Relaxed point defects in TlPb2Cl5 (P21/c)

Each is one defect in a periodic cell, named by the atoms that it adds and removes. Nearby atoms may have rearranged, and its site needn't be the most stable one. Unless it was free, the lattice is the bulk crystal's, which may come from another functional.

Tl in place of one Cl atom (Cl39Pb16Tl9, charge -2), relaxed in r2SCAN+rVV10:
64
Lattice="8.9158 -7.8509 0.0005 8.9158 7.8509 0.0005 -0.0427 0 12.4002" pbc="T T T"
Cl 10.852 0.329 -0.001
Pb 6.711 4.518 0.022
Pb 11.229 -4.43 0.118
Cl 1.947 0.431 0.185
Cl 13.04 -2.349 0.854
Cl 4.035 -2.538 1.019
Cl 9.201 -2.519 1.146
Cl 9.276 5.194 1.139
Tl 4.741 0.415 1.807
Tl 13.444 0.396 2.127
Pb 8.916 0.153 2.23
Cl 6.677 -5.088 2.332
Cl 6.875 2.694 2.294
Pb 8.923 -7.401 2.446
Cl 10.984 2.454 2.783
Tl 2.498 2.197 2.989
Cl 6.686 -1.343 3.399
Cl 15.712 -1.497 3.537
Pb 8.894 -3.914 3.705
Cl 10.984 -1.169 3.749
Cl 1.802 -1.557 3.937
Tl 13.412 -3.498 4.018
Pb 8.886 4.094 3.974
Tl 4.389 -3.511 4.163
Cl 8.533 1.245 4.988
Cl 8.34 -6.578 5.195
Cl 13.731 1.347 5.252
Cl 4.989 1.529 5.494
Pb 2.269 0.651 5.716
Cl 10.872 -4.245 5.968
Pb 11.158 0.494 6.103
Cl 6.851 -3.66 6.247
Cl 10.851 3.553 6.19
Pb 6.624 -0.642 6.291
Cl 7.02 4.185 6.279
Pb 15.545 -0.669 6.396
Cl 4.051 -1.45 7.154
Cl 12.902 -1.469 7.258
Cl 9.283 -1.37 7.318
Cl 9.289 6.542 7.482
Tl 4.536 3.391 8.168
Tl 13.459 3.515 8.204
Pb 8.95 -4.086 8.332
Pb 9 3.88 8.387
Cl 6.874 1.141 8.567
Cl 15.798 1.196 8.613
Cl 10.985 1.436 8.954
Cl 1.997 1.529 8.967
Cl 6.816 -2.486 9.579
Cl 6.808 5.415 9.616
Cl 10.744 -2.602 10.025
Cl 10.941 5.193 10.114
Tl 4.321 -0.311 10.192
Pb 8.926 -0.201 10.169
Pb 8.836 7.808 10.289
Tl 13.222 -0.466 10.396
Cl 8.477 -5.184 11.218
Cl 8.495 2.624 11.172
Cl 13.686 2.525 11.343
Cl 4.805 2.55 11.382
Cl 6.943 -0.308 12.286
Pb 11.081 3.401 12.335
Pb 6.533 -3.386 12.397
Cl 15.787 -0.282 12.382

Tl in place of one Cl atom (Cl39Pb16Tl9, charge -4), loosely relaxed in r2SCAN+rVV10:
64
Lattice="8.9158 -7.8509 0.0005 8.9158 7.8509 0.0005 -0.0427 0 12.4002" pbc="T T T"
Cl 10.823 0.315 0.012
Pb 6.618 -3.405 0.132
Pb 6.676 4.502 0.099
Cl 12.976 -2.407 0.75
Cl 4.019 -2.593 1.014
Cl 9.315 5.131 1.131
Cl 9.232 -2.561 1.206
Tl 4.538 0.478 1.745
Tl 13.618 0.348 2.074
Pb 8.828 0.134 2.22
Pb 9.265 -7.202 2.299
Cl 6.968 2.605 2.296
Cl 6.699 -5.045 2.385
Cl 11.028 2.43 2.759
Tl 11.451 -5.314 2.902
Cl 15.811 -1.566 3.404
Cl 6.604 -1.291 3.392
Cl 11.003 -1.111 3.805
Pb 9.162 -3.726 3.915
Cl 1.916 -1.564 3.942
Pb 8.924 4.153 3.89
Tl 4.449 -3.541 4.134
Tl 13.206 -3.319 4.303
Cl 8.56 1.255 5.008
Cl 8.339 -6.544 5.118
Cl 13.709 1.296 5.177
Pb 2.261 0.888 5.491
Cl 5.018 1.589 5.477
Pb 15.549 -0.693 6.237
Pb 11.141 0.518 6.152
Cl 10.903 3.542 6.194
Cl 6.777 -3.653 6.339
Pb 6.584 -0.633 6.265
Cl 7.066 4.176 6.258
Cl 10.839 -4.115 6.409
Cl 4.037 -1.4 7.186
Cl 12.938 -1.366 7.412
Cl 9.202 -1.302 7.354
Cl 9.267 6.519 7.426
Tl 4.543 3.381 8.22
Tl 13.439 3.561 8.26
Pb 8.987 3.857 8.34
Pb 8.869 -4.119 8.437
Cl 6.865 1.179 8.537
Cl 15.721 1.153 8.517
Cl 1.913 1.508 8.978
Cl 10.991 1.46 8.994
Cl 6.772 5.315 9.633
Cl 6.743 -2.453 9.666
Cl 10.631 -2.558 10.04
Cl 10.942 5.134 10.066
Tl 4.295 -0.374 10.155
Pb 8.896 -0.184 10.175
Pb 8.794 7.715 10.172
Tl 13.199 -0.502 10.456
Cl 8.487 2.636 11.16
Cl 8.373 -5.293 11.272
Cl 4.888 2.452 11.399
Cl 13.713 2.474 11.406
Cl 1.901 0.158 12.218
Cl 15.779 -0.391 12.334
Cl 7.001 -0.322 12.331
Pb 11.091 3.331 12.33
Pb 11.162 -4.685 12.386

Tl in place of one Cl atom (Cl39Pb16Tl9, charge +1, atomic moments summing to 0.5 μB), loosely relaxed in r2SCAN+rVV10:
64
Lattice="8.9158 -7.8509 0.0005 8.9158 7.8509 0.0005 -0.0427 0 12.4002" pbc="T T T"
Pb 6.651 -3.414 0.043
Cl 15.862 -0.277 0.001
Pb 6.641 4.461 0.069
Cl 4.125 -2.527 1.043
Cl 12.993 -2.492 1.006
Cl 9.301 5.281 1.124
Cl 9.281 -2.576 1.174
Pb 8.965 0.12 1.96
Tl 13.492 0.454 2.028
Tl 4.524 0.4 2.127
Pb 8.947 -7.632 2.161
Cl 6.916 -5.088 2.33
Cl 6.788 2.726 2.305
Cl 10.971 -5.342 2.759
Cl 10.962 2.477 2.758
Cl 15.733 -1.42 3.393
Cl 6.923 -1.331 3.59
Cl 10.828 -1.173 3.845
Cl 2.115 -1.096 3.768
Pb 9 4.241 3.922
Pb 8.9 -3.704 4.018
Tl 4.36 -3.5 4.14
Tl 13.284 -3.504 4.078
Cl 8.533 -6.548 4.977
Tl 7.899 1.541 5.129
Cl 13.72 1.394 5.195
Cl 4.869 1.419 5.287
Pb 2.222 0.552 6.096
Cl 10.875 -4.218 6.172
Cl 6.936 -3.763 6.189
Pb 11.274 0.444 6.15
Cl 10.738 3.481 6.15
Cl 6.957 4.199 6.235
Pb 15.619 -0.513 6.258
Pb 6.559 -0.914 6.677
Cl 3.844 -1.521 7.182
Cl 12.996 -1.417 7.208
Cl 9.293 -1.356 7.364
Cl 9.27 6.529 7.368
Tl 4.545 3.448 8.246
Tl 13.447 3.44 8.294
Pb 9 -4.121 8.386
Cl 15.809 1.195 8.539
Pb 8.962 3.816 8.465
Cl 6.973 1.27 8.571
Cl 10.99 1.432 8.968
Cl 2.036 1.467 8.962
Cl 6.802 -2.428 9.527
Cl 6.838 5.387 9.622
Cl 10.88 -2.701 10.039
Cl 10.894 5.17 10.091
Pb 8.889 -0.153 10.199
Pb 8.832 7.705 10.236
Tl 13.304 -0.448 10.335
Tl 4.264 -0.425 10.385
Cl 8.51 -5.23 11.193
Cl 4.8 2.542 11.326
Cl 8.536 2.587 11.269
Cl 13.723 2.519 11.352
Pb 11.173 -4.456 12.294
Pb 11.156 3.415 12.342
Cl 6.899 -0.312 12.377
Cl 1.952 0.335 12.385
Cl 10.891 0.284 12.353

Tl in place of one Cl atom (Cl39Pb16Tl9, charge +3, atomic moments summing to 0.8 μB), relaxed in r2SCAN+rVV10:
64
Lattice="8.9158 -7.8509 0.0005 8.9158 7.8509 0.0005 -0.0427 0 12.4002" pbc="T T T"
Pb 6.681 -3.378 0.096
Pb 6.68 4.327 0.112
Cl 1.893 0.51 0.221
Cl 4.076 -2.423 0.929
Cl 9.242 5.3 1.132
Cl 9.441 -2.849 1.294
Tl 4.927 0.477 1.76
Cl 12.993 -3.686 1.946
Pb 17.53 -0.027 2.112
Pb 9.134 0.106 2.102
Tl 13.387 0.471 2.094
Cl 7.281 2.486 2.158
Cl 6.823 -5.122 2.387
Cl 11.003 2.486 2.746
Tl 2.361 2.037 3.2
Cl 15.547 -1.554 3.413
Cl 6.869 -1.44 3.354
Cl 11.155 -1.217 3.874
Cl 1.864 -1.141 3.911
Pb 8.906 4.035 4.039
Pb 8.519 -3.649 4.079
Tl 4.221 -3.359 4.073
Tl 13.273 -3.099 4.717
Cl 8.559 -6.453 5.037
Cl 8.564 1.317 4.977
Cl 4.706 1.496 4.957
Cl 13.743 1.503 5.179
Cl 10.995 -4.259 5.979
Pb 11.174 0.647 6.088
Cl 6.792 -3.541 6.207
Pb 6.642 -0.422 6.232
Cl 10.834 3.686 6.187
Cl 6.844 4.237 6.172
Pb 15.568 -0.369 6.254
Pb 2.232 0.383 6.362
Cl 12.992 -1.43 7.134
Cl 9.243 -1.332 7.23
Cl 4.118 -1.341 7.346
Cl 9.201 6.555 7.452
Pb 8.853 -4.031 8.332
Tl 13.39 3.546 8.285
Tl 4.572 3.453 8.354
Pb 8.882 3.743 8.438
Cl 6.926 1.243 8.496
Cl 15.81 1.249 8.549
Cl 10.944 1.514 8.939
Cl 2.04 1.493 9.091
Cl 6.888 -2.458 9.605
Cl 6.81 5.381 9.678
Cl 10.882 -2.658 9.901
Pb 8.911 -0.177 10.101
Cl 10.818 5.191 10.071
Tl 13.295 -0.285 10.189
Pb 8.79 7.661 10.228
Tl 4.299 -0.517 10.427
Cl 8.474 -5.199 11.134
Cl 8.499 2.647 11.192
Cl 4.842 2.466 11.33
Cl 13.726 2.578 11.375
Pb 11.072 -4.495 12.002
Cl 10.918 0.225 12.316
Pb 11.176 3.423 12.286
Cl 7.111 -0.375 12.381
Cl 15.675 -0.298 12.391

Tl in place of one Cl atom (Cl39Pb16Tl9, charge -1, atomic moments summing to 0.5 μB), loosely relaxed in r2SCAN+rVV10:
64
Lattice="8.9158 -7.8509 0.0005 8.9158 7.8509 0.0005 -0.0427 0 12.4002" pbc="T T T"
Pb 11.358 -4.41 0.001
Pb 6.629 -3.381 0.034
Cl 15.874 -0.256 0.024
Pb 6.726 4.513 0.031
Cl 1.978 0.438 0.174
Cl 13.058 -2.332 0.842
Cl 4.057 -2.498 1.007
Cl 9.291 5.228 1.141
Cl 9.267 -2.598 1.18
Tl 4.756 0.385 1.944
Tl 13.467 0.429 2.099
Pb 8.961 0.109 2.157
Cl 6.803 -5.128 2.35
Cl 6.895 2.683 2.261
Pb 8.908 -7.668 2.418
Cl 10.977 2.447 2.764
Tl 11.315 -5.653 2.923
Cl 6.761 -1.45 3.381
Cl 15.71 -1.5 3.506
Cl 10.936 -1.238 3.8
Pb 8.8 -3.848 3.915
Cl 1.784 -1.52 3.945
Tl 13.362 -3.433 3.959
Pb 8.839 4.007 4.014
Tl 4.332 -3.526 4.154
Cl 8.504 1.239 4.95
Cl 8.332 -6.572 5.179
Cl 13.718 1.351 5.229
Cl 4.91 1.495 5.248
Pb 2.219 0.637 5.788
Cl 10.901 -4.244 6.049
Pb 11.146 0.505 6.109
Cl 6.874 -3.63 6.218
Cl 10.822 3.563 6.193
Pb 6.583 -0.585 6.276
Cl 6.946 4.193 6.258
Pb 15.53 -0.641 6.411
Cl 4.027 -1.416 7.166
Cl 12.897 -1.457 7.274
Cl 9.246 -1.348 7.322
Cl 9.273 6.555 7.473
Tl 4.52 3.455 8.225
Tl 13.451 3.536 8.247
Pb 8.966 -4.077 8.381
Pb 8.955 3.874 8.386
Cl 6.889 1.202 8.519
Cl 15.802 1.214 8.619
Cl 10.975 1.44 8.963
Cl 2.028 1.521 8.961
Cl 6.808 -2.475 9.606
Cl 6.782 5.429 9.627
Cl 10.788 -2.573 9.988
Pb 8.892 -0.168 10.144
Cl 10.939 5.183 10.095
Tl 4.315 -0.351 10.222
Pb 8.862 7.815 10.303
Tl 13.241 -0.417 10.374
Cl 8.523 -5.176 11.218
Cl 8.494 2.633 11.183
Cl 4.863 2.517 11.372
Cl 13.705 2.533 11.373
Cl 6.912 -0.315 12.34
Pb 11.108 3.403 12.321
Cl 10.813 0.318 12.361

Tl in place of one Cl atom (Cl39Pb16Tl9, charge -3, atomic moments summing to 0.5 μB), relaxed in r2SCAN+rVV10:
64
Lattice="8.9158 -7.8509 0.0005 8.9158 7.8509 0.0005 -0.0427 0 12.4002" pbc="T T T"
Pb 11.22 -4.597 0.043
Cl 10.849 0.32 0.003
Pb 6.608 -3.398 0.063
Pb 6.685 4.496 0.071
Cl 13.001 -2.4 0.811
Cl 4.034 -2.576 1.027
Cl 9.287 5.151 1.142
Cl 9.241 -2.557 1.184
Tl 4.636 0.449 1.73
Tl 13.518 0.361 2.1
Pb 8.878 0.141 2.217
Pb 9.078 -7.345 2.349
Cl 6.901 2.646 2.31
Cl 6.718 -5.084 2.354
Cl 10.998 2.448 2.772
Tl 11.43 -5.518 2.927
Cl 6.666 -1.314 3.393
Cl 15.733 -1.533 3.472
Pb 9.027 -3.882 3.79
Cl 10.985 -1.152 3.79
Cl 1.833 -1.509 3.919
Pb 8.889 4.128 3.938
Tl 4.419 -3.503 4.151
Tl 13.286 -3.433 4.177
Cl 8.541 1.266 4.998
Cl 8.339 -6.559 5.123
Cl 13.72 1.348 5.21
Pb 2.277 0.822 5.613
Cl 5.004 1.601 5.577
Pb 11.149 0.525 6.118
Cl 10.87 3.568 6.179
Cl 10.838 -4.155 6.28
Cl 6.841 -3.639 6.279
Pb 15.558 -0.658 6.326
Pb 6.608 -0.623 6.284
Cl 7.033 4.204 6.27
Cl 4.046 -1.437 7.136
Cl 12.928 -1.41 7.304
Cl 9.238 -1.311 7.342
Cl 9.28 6.537 7.453
Tl 4.524 3.419 8.241
Tl 13.471 3.533 8.213
Pb 8.93 -4.094 8.396
Pb 8.99 3.88 8.358
Cl 6.867 1.155 8.568
Cl 15.748 1.189 8.552
Cl 1.959 1.534 9.003
Cl 10.996 1.458 8.969
Cl 6.763 -2.462 9.635
Cl 6.788 5.359 9.629
Cl 10.701 -2.569 10.024
Tl 4.305 -0.361 10.131
Cl 10.941 5.158 10.084
Pb 8.914 -0.184 10.163
Pb 8.824 7.756 10.236
Tl 13.216 -0.483 10.419
Cl 8.496 2.628 11.167
Cl 8.412 -5.252 11.263
Cl 4.863 2.462 11.415
Cl 13.706 2.5 11.374
Cl 6.991 -0.32 12.319
Cl 1.898 0.225 12.322
Pb 11.089 3.359 12.33
Cl 15.778 -0.345 12.362

Tl in place of one Pb atom (Cl40Pb15Tl9, charge +1), loosely relaxed in r2SCAN+rVV10:
64
Lattice="8.9158 -7.8509 0.0005 8.9158 7.8509 0.0005 -0.0427 0 12.4002" pbc="T T T"
Cl 6.882 -0.316 0.012
Pb 6.647 -3.396 0.08
Pb 6.641 4.48 0.096
Cl 4.11 -2.616 1.04
Cl 12.877 -2.444 0.995
Cl 9.332 -2.532 1.097
Cl 9.194 5.169 1.18
Tl 4.497 0.374 2.001
Pb 8.957 -7.74 2.053
Tl 13.454 0.501 2.134
Pb 8.953 0.252 2.24
Cl 10.995 -5.28 2.354
Cl 6.9 -5.119 2.355
Cl 6.867 2.718 2.368
Cl 10.936 2.503 2.767
Cl 6.926 -1.501 3.432
Cl 15.721 -1.431 3.434
Cl 1.957 -1.246 3.796
Cl 10.889 -1.163 3.845
Pb 8.843 -3.778 3.994
Tl 13.315 -3.556 4.136
Tl 4.314 -3.443 4.149
Pb 8.827 4.111 4.058
Cl 8.601 -6.54 4.925
Cl 8.504 1.337 5.041
Cl 4.82 1.348 5.148
Cl 13.725 1.46 5.206
Cl 10.912 -4.274 6.138
Pb 2.263 0.459 6.113
Pb 11.146 0.538 6.147
Cl 7.024 -3.659 6.205
Cl 10.839 3.617 6.187
Cl 6.843 4.265 6.207
Pb 6.656 -0.545 6.292
Pb 15.572 -0.462 6.271
Cl 4.093 -1.492 7.178
Cl 13.008 -1.355 7.263
Cl 9.246 6.496 7.353
Cl 9.324 -1.336 7.462
Tl 13.466 3.429 8.218
Pb 8.942 -4.123 8.314
Tl 4.477 3.551 8.256
Pb 8.887 3.743 8.344
Cl 6.827 1.202 8.581
Cl 15.971 1.325 8.578
Cl 2.081 1.367 8.929
Cl 10.893 1.499 9.006
Cl 6.874 -2.557 9.63
Cl 6.806 5.369 9.661
Cl 10.835 5.116 10.005
Cl 11.016 -2.767 10.182
Pb 8.968 7.597 10.2
Tl 4.286 -0.505 10.305
Pb 8.775 -0.122 10.253
Tl 13.268 -0.37 10.359
Cl 8.411 2.6 11.243
Cl 13.738 2.538 11.339
Cl 8.91 -5.239 11.477
Cl 4.309 2.524 11.637
Pb 11.124 3.343 12.282
Tl 11.094 -4.123 12.387
Cl 15.81 -0.308 12.388
Cl 1.95 0.021 12.361
Cl 10.836 0.35 12.394

Tl in place of one Pb atom (Cl40Pb15Tl9, charge -1), relaxed in r2SCAN+rVV10:
64
Lattice="8.9158 -7.8509 0.0005 8.9158 7.8509 0.0005 -0.0427 0 12.4002" pbc="T T T"
Cl 6.926 -0.302 0.01
Pb 6.634 -3.376 0.089
Pb 6.67 4.484 0.079
Cl 4.058 -2.527 1.008
Cl 12.997 -2.539 1.033
Cl 9.272 -2.621 1.192
Cl 9.302 5.189 1.151
Tl 8.9 -7.536 2.128
Tl 4.45 0.38 2.111
Tl 13.527 0.394 2.071
Pb 8.938 0.143 2.18
Cl 6.918 2.69 2.339
Cl 6.762 -5.017 2.41
Cl 11.074 -5.29 2.809
Cl 10.972 2.443 2.774
Cl 6.838 -1.439 3.435
Cl 15.68 -1.516 3.472
Cl 10.89 -1.22 3.848
Cl 2.075 -1.285 3.905
Pb 8.864 -3.808 4.033
Pb 8.869 4.127 3.953
Tl 4.356 -3.507 4.117
Tl 13.273 -3.48 4.154
Cl 8.528 1.315 5.003
Cl 8.506 -6.477 5.135
Cl 4.837 1.406 5.188
Cl 13.745 1.386 5.199
Pb 2.237 0.498 6.064
Pb 11.15 0.546 6.103
Cl 10.863 -4.193 6.197
Cl 6.913 -3.593 6.216
Cl 10.879 3.6 6.183
Cl 6.959 4.205 6.214
Pb 15.567 -0.56 6.27
Pb 6.643 -0.532 6.28
Cl 4.063 -1.4 7.235
Cl 12.979 -1.415 7.204
Cl 9.273 -1.312 7.39
Cl 9.292 6.529 7.394
Tl 4.523 3.504 8.23
Tl 13.453 3.504 8.262
Pb 8.939 -4.101 8.363
Pb 8.938 3.779 8.355
Cl 6.912 1.227 8.535
Cl 15.804 1.203 8.565
Cl 2 1.472 8.933
Cl 10.945 1.453 8.965
Cl 6.837 -2.472 9.624
Cl 6.826 5.353 9.593
Cl 10.867 -2.734 10.046
Cl 10.882 5.139 10.065
Pb 8.848 -0.16 10.225
Tl 4.343 -0.39 10.321
Tl 13.261 -0.413 10.319
Pb 8.851 7.714 10.263
Cl 8.494 2.58 11.202
Cl 8.49 -5.273 11.253
Cl 13.715 2.535 11.345
Cl 4.799 2.562 11.318
Pb 11.141 -4.504 12.33
Cl 15.691 -0.365 12.299
Cl 2.065 0.324 12.273
Pb 11.103 3.368 12.313
Cl 10.846 0.271 12.387

Pb in place of one Cl atom (Cl39Pb17Tl8, charge +1), loosely relaxed in r2SCAN+rVV10:
64
Lattice="8.9158 -7.8509 0.0005 8.9158 7.8509 0.0005 -0.0427 0 12.4002" pbc="T T T"
Cl 6.909 -0.304 0.027
Pb 6.573 4.535 0.004
Pb 6.676 -3.408 0.069
Cl 4.129 -2.515 1.029
Cl 12.963 -2.403 0.995
Cl 9.258 5.299 1.039
Cl 9.282 -2.514 1.218
Pb 8.97 0.271 2.001
Tl 4.503 0.423 2.083
Tl 13.526 0.511 2.087
Pb 8.958 -7.682 2.162
Cl 6.606 2.879 2.214
Cl 6.905 -5.029 2.408
Cl 11.039 2.56 2.7
Cl 10.97 -5.352 2.805
Cl 15.705 -1.384 3.415
Cl 2.071 -1.155 3.742
Cl 7.041 -1.141 3.714
Pb 8.898 4.136 3.778
Cl 10.759 -1.035 3.892
Pb 8.929 -3.686 4.043
Tl 13.276 -3.469 4.052
Tl 4.4 -3.442 4.157
Cl 8.545 -6.552 5.002
Cl 4.967 1.383 5.179
Pb 7.83 1.478 5.155
Cl 13.718 1.43 5.288
Pb 2.254 0.49 6.057
Cl 10.521 3.298 6.065
Cl 10.886 -4.214 6.188
Cl 6.991 -3.745 6.209
Cl 6.997 3.997 6.178
Pb 15.641 -0.514 6.262
Pb 11.318 0.392 6.295
Pb 6.585 -0.881 6.865
Cl 3.808 -1.627 7.103
Cl 13.044 -1.465 7.264
Cl 9.293 6.477 7.281
Cl 9.323 -1.375 7.487
Tl 4.497 3.44 8.276
Tl 13.49 3.411 8.262
Pb 9.004 -4.162 8.408
Cl 15.872 1.218 8.513
Pb 8.936 3.787 8.489
Cl 6.81 1.18 8.815
Cl 2.036 1.395 8.917
Cl 10.97 1.462 9.038
Cl 6.828 5.431 9.526
Cl 6.805 -2.489 9.598
Cl 10.86 5.196 10.037
Cl 10.933 -2.734 10.074
Pb 8.862 7.693 10.248
Pb 8.874 -0.151 10.324
Tl 4.316 -0.413 10.392
Tl 13.284 -0.43 10.393
Cl 8.538 -5.237 11.213
Cl 13.742 2.538 11.341
Cl 8.511 2.595 11.314
Cl 4.733 2.56 11.351
Pb 11.184 3.43 12.291
Pb 11.141 -4.412 12.361
Cl 15.814 -0.225 12.392
Cl 1.942 0.334 12.385
Cl 10.929 0.337 12.378

Pb in place of one Cl atom (Cl39Pb17Tl8, charge +3), relaxed in r2SCAN+rVV10:
64
Lattice="8.9158 -7.8509 0.0005 8.9158 7.8509 0.0005 -0.0427 0 12.4002" pbc="T T T"
Pb 6.665 -3.415 0.045
Cl 6.977 -0.304 0.026
Cl 15.853 -0.282 0.002
Cl 2.029 0.407 0.01
Pb 6.656 4.508 0.104
Cl 4.142 -2.442 0.973
Cl 13.019 -2.433 0.978
Cl 9.358 5.38 1.032
Cl 9.268 -2.581 1.236
Pb 9.016 0.119 1.947
Tl 13.476 0.518 2.012
Pb 8.895 -7.415 2.096
Tl 4.555 0.446 2.092
Cl 6.915 -5.011 2.372
Cl 10.926 2.57 2.707
Cl 7.164 2.678 2.72
Cl 10.99 -5.266 2.768
Cl 15.803 -1.356 3.344
Cl 2.086 -1.013 3.684
Pb 9.158 4.638 3.722
Cl 10.928 -1.17 3.833
Cl 7.028 -1.131 3.856
Tl 4.432 -3.531 4.029
Pb 9 -3.605 4.071
Tl 13.24 -3.398 4.09
Cl 8.559 -6.496 4.976
Cl 13.68 1.431 5.191
Cl 4.81 1.378 5.369
Pb 7.507 1.679 5.411
Cl 10.229 3.062 6
Cl 6.91 4.208 6.138
Cl 10.905 -4.238 6.214
Cl 6.872 -3.845 6.206
Pb 15.591 -0.429 6.218
Pb 11.328 0.296 6.224
Pb 2.13 0.476 6.166
Pb 6.313 -1.275 6.845
Cl 3.663 -1.91 6.936
Cl 13.096 -1.492 7.272
Cl 9.184 -1.358 7.258
Cl 9.214 6.474 7.32
Cl 7.095 1.363 8.34
Tl 4.52 3.437 8.339
Pb 9.038 -4.153 8.415
Tl 13.449 3.259 8.38
Cl 15.869 1.183 8.536
Pb 8.98 3.799 8.577
Cl 2.034 1.428 8.967
Cl 10.967 1.433 9.003
Cl 6.712 -2.426 9.478
Cl 6.833 5.343 9.76
Cl 10.833 -2.647 10.019
Cl 10.926 5.22 10.078
Pb 8.925 -0.145 10.198
Pb 8.849 7.691 10.274
Tl 13.301 -0.468 10.365
Tl 4.263 -0.418 10.503
Cl 8.528 -5.229 11.211
Cl 8.527 2.58 11.281
Cl 13.75 2.478 11.424
Cl 4.839 2.523 11.452
Pb 11.19 -4.404 12.319
Cl 10.88 0.283 12.325
Pb 11.187 3.418 12.31

Pb in place of one Cl atom (Cl39Pb17Tl8, charge -1), loosely relaxed in r2SCAN+rVV10:
64
Lattice="8.9158 -7.8509 0.0005 8.9158 7.8509 0.0005 -0.0427 0 12.4002" pbc="T T T"
Pb 6.721 4.525 0.013
Pb 11.228 -4.361 0.051
Cl 1.997 0.512 0.307
Cl 13.053 -2.349 0.876
Cl 4.06 -2.522 1.027
Cl 9.201 -2.521 1.144
Cl 9.283 5.245 1.139
Tl 4.802 0.394 1.907
Tl 13.411 0.424 2.104
Pb 8.942 0.158 2.208
Cl 6.742 -5.13 2.318
Cl 6.897 2.715 2.28
Pb 8.839 -7.549 2.422
Cl 10.974 2.462 2.782
Pb 11.308 -5.688 2.998
Cl 6.74 -1.39 3.419
Cl 15.693 -1.482 3.53
Cl 10.964 -1.189 3.748
Pb 8.837 -3.845 3.763
Cl 1.776 -1.517 3.947
Tl 13.431 -3.503 3.992
Pb 8.884 4.062 4.012
Tl 4.38 -3.522 4.159
Cl 8.521 1.247 4.988
Cl 8.359 -6.574 5.188
Cl 13.726 1.355 5.239
Cl 4.948 1.474 5.433
Cl 10.915 -4.289 5.845
Pb 2.247 0.549 5.877
Pb 11.156 0.484 6.093
Cl 6.845 -3.664 6.248
Cl 10.848 3.565 6.189
Pb 6.636 -0.626 6.302
Cl 6.997 4.192 6.276
Pb 15.525 -0.643 6.386
Cl 12.899 -1.476 7.238
Cl 4.038 -1.437 7.185
Cl 9.296 -1.401 7.301
Cl 9.281 6.548 7.475
Tl 4.541 3.404 8.155
Tl 13.438 3.514 8.22
Pb 8.913 -4.083 8.34
Pb 8.992 3.84 8.397
Cl 6.897 1.17 8.56
Cl 15.809 1.196 8.629
Cl 10.973 1.437 8.943
Cl 2.02 1.512 8.914
Cl 6.83 -2.488 9.572
Cl 6.836 5.444 9.608
Cl 10.762 -2.616 10.023
Cl 10.927 5.2 10.108
Tl 4.329 -0.303 10.246
Pb 8.919 -0.188 10.174
Pb 8.822 7.781 10.252
Tl 13.215 -0.459 10.378
Cl 8.521 -5.177 11.192
Cl 8.504 2.633 11.179
Cl 13.684 2.529 11.341
Cl 4.794 2.582 11.363
Cl 6.932 -0.308 12.291
Pb 11.097 3.432 12.332
Pb 6.547 -3.4 12.397
Cl 15.803 -0.26 12.381
Cl 10.815 0.338 12.389

Pb in place of one Cl atom (Cl39Pb17Tl8, charge -3), loosely relaxed in r2SCAN+rVV10:
64
Lattice="8.9158 -7.8509 0.0005 8.9158 7.8509 0.0005 -0.0427 0 12.4002" pbc="T T T"
Cl 10.838 0.31 0
Pb 6.625 -3.412 0.121
Pb 6.679 4.492 0.084
Cl 12.979 -2.438 0.794
Cl 4.028 -2.598 1.03
Cl 9.302 5.134 1.139
Cl 9.241 -2.574 1.201
Tl 4.588 0.435 1.725
Tl 13.586 0.37 2.039
Pb 8.845 0.149 2.2
Pb 9.176 -7.373 2.293
Cl 6.944 2.615 2.303
Cl 6.785 -5.08 2.374
Cl 11.001 2.427 2.759
Pb 11.377 -5.405 2.924
Cl 15.764 -1.551 3.428
Cl 6.624 -1.29 3.392
Cl 10.973 -1.146 3.817
Pb 9.131 -3.678 3.935
Cl 1.857 -1.465 3.899
Pb 8.898 4.124 3.915
Tl 4.464 -3.555 4.131
Tl 13.239 -3.331 4.289
Cl 8.55 1.272 5.008
Cl 8.372 -6.535 5.1
Cl 13.714 1.309 5.162
Cl 5 1.605 5.52
Pb 2.271 0.861 5.619
Pb 11.145 0.534 6.145
Cl 10.896 3.575 6.172
Cl 6.783 -3.644 6.327
Pb 6.596 -0.613 6.269
Pb 15.573 -0.64 6.274
Cl 7.045 4.21 6.259
Cl 10.837 -4.127 6.385
Cl 4.029 -1.392 7.152
Cl 12.946 -1.386 7.341
Cl 9.212 -1.303 7.353
Cl 9.286 6.538 7.426
Tl 4.558 3.406 8.249
Tl 13.43 3.571 8.264
Pb 8.99 3.858 8.338
Pb 8.864 -4.102 8.432
Cl 6.874 1.183 8.543
Cl 15.725 1.178 8.535
Cl 1.936 1.517 8.99
Cl 10.997 1.458 8.976
Cl 6.792 5.332 9.629
Cl 6.75 -2.452 9.662
Cl 10.664 -2.575 10.037
Tl 4.288 -0.385 10.135
Cl 10.938 5.136 10.064
Pb 8.9 -0.18 10.173
Pb 8.808 7.717 10.179
Tl 13.204 -0.503 10.424
Cl 8.495 2.632 11.158
Cl 8.395 -5.29 11.279
Cl 4.871 2.438 11.42
Cl 13.714 2.468 11.409
Cl 1.896 0.163 12.25
Cl 15.781 -0.385 12.342
Cl 7 -0.323 12.328
Pb 11.096 3.332 12.325
Pb 11.155 -4.652 12.352
